Relaxed structures from a DFT study of SiCl2I adsorbed on Ni/Si-terminated NiSi(111)

They can include metastable forms and reference structures, such as a clean host or a free molecule. Learned potentials proposed many of the starting structures, and made any amorphous part.

A slab (Cl2INi42Si49), relaxed in rev-vdW-DF2 with the first 51 atoms held:
94
Lattice="12.2077 0 0 -3.6401 9.4845 0 0 0 25" pbc="T T F"
Si 10.925 0.632 6
Si 5.643 3.794 6
Si 0.36 6.955 6
Ni 10.224 2.833 6.214
Ni 4.942 5.995 6.214
Ni -0.341 9.156 6.214
Si 5.426 0.475 6.349
Si 0.144 3.637 6.349
Si 7.069 6.798 6.349
Si 1.746 1.488 6.425
Si 8.671 4.65 6.425
Si 3.389 7.811 6.425
Ni 3.874 2.291 6.56
Ni -1.409 5.453 6.56
Ni 5.516 8.614 6.56
Si 8.455 1.331 6.774
Si 3.172 4.492 6.774
Si -2.11 7.654 6.774
Ni 6.365 2.25 7.511
Ni 1.083 5.412 7.511
Ni 8.008 8.573 7.511
Ni -0.119 1.743 7.78
Ni 6.806 4.905 7.78
Ni 1.523 8.066 7.78
Si 9.998 2.662 8.517
Si 4.716 5.824 8.517
Si -0.567 8.985 8.517
Ni 2.372 1.702 8.731
Ni 9.297 4.863 8.731
Ni 4.015 8.025 8.731
Si 6.102 0.357 8.942
Si 4.499 2.505 8.866
Si 0.82 3.518 8.942
Si -0.783 5.667 8.866
Si 7.745 6.68 8.942
Si 6.142 8.828 8.866
Ni 8.229 1.16 9.077
Ni 2.947 4.321 9.077
Ni -2.336 7.483 9.077
Si 0.603 0.2 9.291
Si 7.528 3.361 9.291
Si 2.246 6.522 9.291
Ni 10.721 1.119 10.028
Ni 5.438 4.28 10.028
Ni 0.156 7.441 10.028
Ni 4.236 0.612 10.296
Ni -1.046 3.773 10.296
Ni 5.879 6.934 10.296
Si 2.147 1.531 11.033
Si 9.072 4.692 11.033
Si 3.789 7.854 11.033
Ni 6.721 0.559 11.238
Ni 1.444 3.719 11.23
Ni 8.352 6.888 11.253
Si 8.865 1.35 11.406
Si 3.579 4.513 11.41
Si -1.706 7.66 11.418
Si 6.814 8.709 11.449
Si 5.156 2.369 11.455
Ni 7.306 3.145 11.547
Si -0.111 5.528 11.492
Ni 0.384 0.005 11.583
Ni 2.028 6.326 11.584
Si -0.316 2.227 11.794
Si 6.615 5.367 11.805
Si 1.324 8.544 11.796
Ni 9.768 3.139 12.541
Ni -0.793 9.458 12.536
Ni 4.483 6.297 12.59
Ni 4.927 8.963 12.813
Ni 3.285 2.607 12.861
Ni -2.001 5.771 12.862
Si 6.56 0.256 13.644
Si 1.265 3.444 13.634
Si 8.194 6.611 13.636
Ni 5.735 2.485 13.655
Ni 0.432 5.679 13.724
Ni 7.379 8.836 13.678
Si 0.947 0.039 13.944
Si 7.856 3.191 13.889
Si 9.509 1.233 14.032
Ni -0.496 1.853 13.984
Si 4.193 4.39 13.984
Si 2.56 6.37 13.967
Si -1.069 7.563 14.043
Ni 1.136 8.182 13.99
Ni 6.399 5.047 14.083
Si 4.197 0.9 14.233
Si -1.092 4.063 14.244
Si 5.787 7.325 14.196
Si 6.442 5.187 16.268
I 5.049 7.496 16.777
Cl 8.249 5.639 17.209
Cl 5.516 3.836 17.546

A slab (Cl2INi42Si49), relaxed in rev-vdW-DF2 with the first 51 atoms held:
94
Lattice="12.2077 0 0 -3.6401 9.4845 0 0 0 25" pbc="T T F"
Si 10.925 0.632 6
Si 5.643 3.794 6
Si 0.36 6.955 6
Ni 10.224 2.833 6.214
Ni 4.942 5.995 6.214
Ni -0.341 9.156 6.214
Si 5.426 0.475 6.349
Si 0.144 3.637 6.349
Si 7.069 6.798 6.349
Si 1.746 1.488 6.425
Si 8.671 4.65 6.425
Si 3.389 7.811 6.425
Ni 3.874 2.291 6.56
Ni -1.409 5.453 6.56
Ni 5.516 8.614 6.56
Si 8.455 1.331 6.774
Si 3.172 4.492 6.774
Si -2.11 7.654 6.774
Ni 6.365 2.25 7.511
Ni 1.083 5.412 7.511
Ni 8.008 8.573 7.511
Ni -0.119 1.743 7.78
Ni 6.806 4.905 7.78
Ni 1.523 8.066 7.78
Si 9.998 2.662 8.517
Si 4.716 5.824 8.517
Si -0.567 8.985 8.517
Ni 2.372 1.702 8.731
Ni 9.297 4.863 8.731
Ni 4.015 8.025 8.731
Si 6.102 0.357 8.942
Si 4.499 2.505 8.866
Si 0.82 3.518 8.942
Si -0.783 5.667 8.866
Si 7.745 6.68 8.942
Si 6.142 8.828 8.866
Ni 8.229 1.16 9.077
Ni 2.947 4.321 9.077
Ni -2.336 7.483 9.077
Si 0.603 0.2 9.291
Si 7.528 3.361 9.291
Si 2.246 6.522 9.291
Ni 10.721 1.119 10.028
Ni 5.438 4.28 10.028
Ni 0.156 7.441 10.028
Ni 4.236 0.612 10.296
Ni -1.046 3.773 10.296
Ni 5.879 6.934 10.296
Si 2.147 1.531 11.033
Si 9.072 4.692 11.033
Si 3.789 7.854 11.033
Ni 6.722 0.559 11.229
Ni 8.363 6.877 11.23
Ni 1.424 3.724 11.259
Si 8.861 1.348 11.424
Si 3.572 4.502 11.418
Si -1.709 7.68 11.405
Si 5.166 2.367 11.502
Si -0.116 5.543 11.457
Si 6.81 8.689 11.487
Ni 0.378 0.01 11.576
Ni 7.307 3.169 11.578
Ni 2.021 6.331 11.579
Si -0.322 2.219 11.771
Si 6.603 5.386 11.8
Si 1.325 8.552 11.794
Ni 4.481 6.298 12.544
Ni -0.798 9.465 12.547
Ni 9.75 3.139 12.597
Ni -1.999 5.793 12.822
Ni 3.27 2.619 12.868
Ni 4.924 8.928 12.856
Si 6.554 0.298 13.636
Si 8.206 6.598 13.648
Ni 5.713 2.531 13.73
Si 1.235 3.448 13.663
Ni 0.44 5.692 13.674
Ni 7.373 8.835 13.711
Si 0.939 0.031 13.934
Ni -0.502 1.844 13.947
Si 7.842 3.232 13.947
Si 2.569 6.364 13.94
Si 9.498 1.216 14.012
Si 4.203 4.407 14.036
Ni 6.408 5.035 13.993
Si -1.066 7.544 14.034
Ni 1.141 8.19 13.985
Si 4.194 0.909 14.246
Si -1.126 4.116 14.234
Si 5.843 7.235 14.236
Si -1.481 4.264 16.559
I -2.312 6.519 17.205
Cl 9.373 2.892 17.324
Cl 0.319 3.951 17.531

A slab (Cl2INi42Si49), relaxed in rev-vdW-DF2 with the first 51 atoms held:
94
Lattice="12.2077 0 0 -3.6401 9.4845 0 0 0 25" pbc="T T F"
Si 10.925 0.632 6
Si 5.643 3.794 6
Si 0.36 6.955 6
Ni 10.224 2.833 6.214
Ni 4.942 5.995 6.214
Ni -0.341 9.156 6.214
Si 5.426 0.475 6.349
Si 0.144 3.637 6.349
Si 7.069 6.798 6.349
Si 1.746 1.488 6.425
Si 8.671 4.65 6.425
Si 3.389 7.811 6.425
Ni 3.874 2.291 6.56
Ni -1.409 5.453 6.56
Ni 5.516 8.614 6.56
Si 8.455 1.331 6.774
Si 3.172 4.492 6.774
Si -2.11 7.654 6.774
Ni 6.365 2.25 7.511
Ni 1.083 5.412 7.511
Ni 8.008 8.573 7.511
Ni -0.119 1.743 7.78
Ni 6.806 4.905 7.78
Ni 1.523 8.066 7.78
Si 9.998 2.662 8.517
Si 4.716 5.824 8.517
Si -0.567 8.985 8.517
Ni 2.372 1.702 8.731
Ni 9.297 4.863 8.731
Ni 4.015 8.025 8.731
Si 6.102 0.357 8.942
Si 4.499 2.505 8.866
Si 0.82 3.518 8.942
Si -0.783 5.667 8.866
Si 7.745 6.68 8.942
Si 6.142 8.828 8.866
Ni 8.229 1.16 9.077
Ni 2.947 4.321 9.077
Ni -2.336 7.483 9.077
Si 0.603 0.2 9.291
Si 7.528 3.361 9.291
Si 2.246 6.522 9.291
Ni 10.721 1.119 10.028
Ni 5.438 4.28 10.028
Ni 0.156 7.441 10.028
Ni 4.236 0.612 10.296
Ni -1.046 3.773 10.296
Ni 5.879 6.934 10.296
Si 2.147 1.531 11.033
Si 9.072 4.692 11.033
Si 3.789 7.854 11.033
Ni 6.733 0.559 11.207
Ni 1.438 3.723 11.239
Ni 8.349 6.892 11.276
Si 8.864 1.35 11.406
Si 3.577 4.495 11.418
Si -1.711 7.658 11.421
Si 6.813 8.709 11.449
Si 5.176 2.373 11.467
Si -0.126 5.53 11.463
Ni 0.378 0.006 11.579
Ni 7.305 3.161 11.583
Ni 2.017 6.329 11.571
Si -0.319 2.224 11.792
Si 6.62 5.376 11.775
Si 1.339 8.552 11.83
Ni 9.774 3.132 12.536
Ni -0.787 9.449 12.529
Ni 4.481 6.281 12.552
Ni 3.29 2.598 12.842
Ni 4.943 8.936 12.806
Ni -1.988 5.768 12.872
Si 6.624 0.332 13.585
Si 1.27 3.402 13.644
Ni 5.74 2.508 13.71
Ni 0.433 5.627 13.678
Si 8.179 6.553 13.68
Ni 7.372 8.796 13.685
Si 7.883 3.2 13.942
Si 2.57 6.2 13.897
Si -2.7 9.473 13.933
Si 9.511 1.22 14.033
Ni -0.486 1.822 13.976
Si 4.238 4.352 14.043
Ni 6.423 5.002 13.958
Si -1.02 7.551 14.028
Si 4.218 0.893 14.143
Ni 1.233 8.155 14.147
Si -1.097 4.029 14.244
Si 5.777 7.251 14.197
Si 1.986 8.171 16.213
I 4.7 7.476 16.621
Cl 5.779 0.444 17.338
Cl 1.236 6.766 17.553

A slab (Cl2INi42Si49), relaxed in rev-vdW-DF2 with the first 51 atoms held:
94
Lattice="12.2077 0 0 -3.6401 9.4845 0 0 0 25" pbc="T T F"
Si 10.925 0.632 6
Si 5.643 3.794 6
Si 0.36 6.955 6
Ni 10.224 2.833 6.214
Ni 4.942 5.995 6.214
Ni -0.341 9.156 6.214
Si 5.426 0.475 6.349
Si 0.144 3.637 6.349
Si 7.069 6.798 6.349
Si 1.746 1.488 6.425
Si 8.671 4.65 6.425
Si 3.389 7.811 6.425
Ni 3.874 2.291 6.56
Ni -1.409 5.453 6.56
Ni 5.516 8.614 6.56
Si 8.455 1.331 6.774
Si 3.172 4.492 6.774
Si -2.11 7.654 6.774
Ni 6.365 2.25 7.511
Ni 1.083 5.412 7.511
Ni 8.008 8.573 7.511
Ni -0.119 1.743 7.78
Ni 6.806 4.905 7.78
Ni 1.523 8.066 7.78
Si 9.998 2.662 8.517
Si 4.716 5.824 8.517
Si -0.567 8.985 8.517
Ni 2.372 1.702 8.731
Ni 9.297 4.863 8.731
Ni 4.015 8.025 8.731
Si 6.102 0.357 8.942
Si 4.499 2.505 8.866
Si 0.82 3.518 8.942
Si -0.783 5.667 8.866
Si 7.745 6.68 8.942
Si 6.142 8.828 8.866
Ni 8.229 1.16 9.077
Ni 2.947 4.321 9.077
Ni -2.336 7.483 9.077
Si 0.603 0.2 9.291
Si 7.528 3.361 9.291
Si 2.246 6.522 9.291
Ni 10.721 1.119 10.028
Ni 5.438 4.28 10.028
Ni 0.156 7.441 10.028
Ni 4.236 0.612 10.296
Ni -1.046 3.773 10.296
Ni 5.879 6.934 10.296
Si 2.147 1.531 11.033
Si 9.072 4.692 11.033
Si 3.789 7.854 11.033
Ni 1.442 3.718 11.229
Ni 8.369 6.885 11.224
Ni 6.698 0.558 11.265
Si 8.852 1.339 11.417
Si 5.166 2.385 11.448
Si 3.582 4.523 11.401
Si -1.701 7.686 11.416
Si -0.12 5.529 11.466
Ni 2.022 6.311 11.544
Si 6.808 8.69 11.504
Ni 0.384 0.008 11.579
Ni 7.307 3.171 11.579
Si -0.321 2.223 11.796
Si 6.614 5.393 11.793
Si 1.311 8.527 11.834
Ni 9.768 3.138 12.536
Ni 4.494 6.31 12.532
Ni -0.817 9.472 12.634
Ni 3.273 2.664 12.812
Ni -2.005 5.764 12.842
Ni 4.909 8.946 12.872
Si 6.52 0.319 13.646
Si 1.261 3.443 13.633
Si 8.196 6.641 13.628
Ni 5.739 2.561 13.657
Ni 0.446 5.676 13.682
Ni 7.345 8.866 13.734
Si 7.873 3.229 13.94
Si 2.577 6.37 13.878
Si 0.897 0.084 13.955
Si 9.476 1.257 14.04
Ni -0.529 1.886 13.989
Si 4.232 4.419 14.024
Ni 6.438 5.046 13.987
Si -1.091 7.529 13.975
Ni 1.131 8.219 14.08
Si 4.133 1.063 14.216
Si -1.096 4.085 14.243
Si 5.829 7.242 14.255
Si 3.84 1.06 16.541
I 1.195 8.255 16.952
Cl 1.919 1.061 17.302
Cl 4.92 2.451 17.612

A slab (Cl2INi42Si49), relaxed in rev-vdW-DF2 with the first 51 atoms held:
94
Lattice="12.2077 0 0 -3.6401 9.4845 0 0 0 25" pbc="T T F"
Si 10.925 0.632 6
Si 5.643 3.794 6
Si 0.36 6.955 6
Ni 10.224 2.833 6.214
Ni 4.942 5.995 6.214
Ni -0.341 9.156 6.214
Si 5.426 0.475 6.349
Si 0.144 3.637 6.349
Si 7.069 6.798 6.349
Si 1.746 1.488 6.425
Si 8.671 4.65 6.425
Si 3.389 7.811 6.425
Ni 3.874 2.291 6.56
Ni -1.409 5.453 6.56
Ni 5.516 8.614 6.56
Si 8.455 1.331 6.774
Si 3.172 4.492 6.774
Si -2.11 7.654 6.774
Ni 6.365 2.25 7.511
Ni 1.083 5.412 7.511
Ni 8.008 8.573 7.511
Ni -0.119 1.743 7.78
Ni 6.806 4.905 7.78
Ni 1.523 8.066 7.78
Si 9.998 2.662 8.517
Si 4.716 5.824 8.517
Si -0.567 8.985 8.517
Ni 2.372 1.702 8.731
Ni 9.297 4.863 8.731
Ni 4.015 8.025 8.731
Si 6.102 0.357 8.942
Si 4.499 2.505 8.866
Si 0.82 3.518 8.942
Si -0.783 5.667 8.866
Si 7.745 6.68 8.942
Si 6.142 8.828 8.866
Ni 8.229 1.16 9.077
Ni 2.947 4.321 9.077
Ni -2.336 7.483 9.077
Si 0.603 0.2 9.291
Si 7.528 3.361 9.291
Si 2.246 6.522 9.291
Ni 10.721 1.119 10.028
Ni 5.438 4.28 10.028
Ni 0.156 7.441 10.028
Ni 4.236 0.612 10.296
Ni -1.046 3.773 10.296
Ni 5.879 6.934 10.296
Si 2.147 1.531 11.033
Si 9.072 4.692 11.033
Si 3.789 7.854 11.033
Ni 6.722 0.557 11.238
Ni 1.443 3.718 11.229
Ni 8.35 6.888 11.252
Si 8.865 1.35 11.41
Si 3.579 4.513 11.409
Si -1.707 7.662 11.416
Si 6.811 8.71 11.449
Si 5.156 2.368 11.459
Ni 7.306 3.143 11.547
Si -0.111 5.529 11.49
Ni 0.383 0.006 11.582
Ni 2.028 6.326 11.584
Si -0.317 2.228 11.794
Si 6.614 5.366 11.803
Si 1.323 8.544 11.797
Ni 9.766 3.14 12.544
Ni -0.792 9.459 12.535
Ni 4.476 6.298 12.592
Ni 4.924 8.965 12.829
Ni 3.282 2.609 12.861
Ni -2 5.772 12.853
Si 6.553 0.264 13.643
Si 1.261 3.449 13.632
Si 8.209 6.615 13.643
Ni 5.73 2.492 13.664
Ni 0.425 5.682 13.723
Ni 7.382 8.841 13.674
Si 0.949 0.044 13.943
Si 7.853 3.194 13.892
Si 9.51 1.238 14.035
Ni -0.496 1.858 13.986
Si 4.186 4.391 13.99
Si 2.55 6.372 13.962
Si -1.074 7.565 14.045
Ni 1.132 8.186 13.992
Ni 6.392 5.048 14.078
Si 4.192 0.904 14.236
Si 5.805 7.318 14.171
Si -1.099 4.069 14.25
Si 6.407 5.346 16.246
Cl 5.286 7.421 16.429
I 8.597 5.928 17.301
Cl 5.354 4.259 17.664
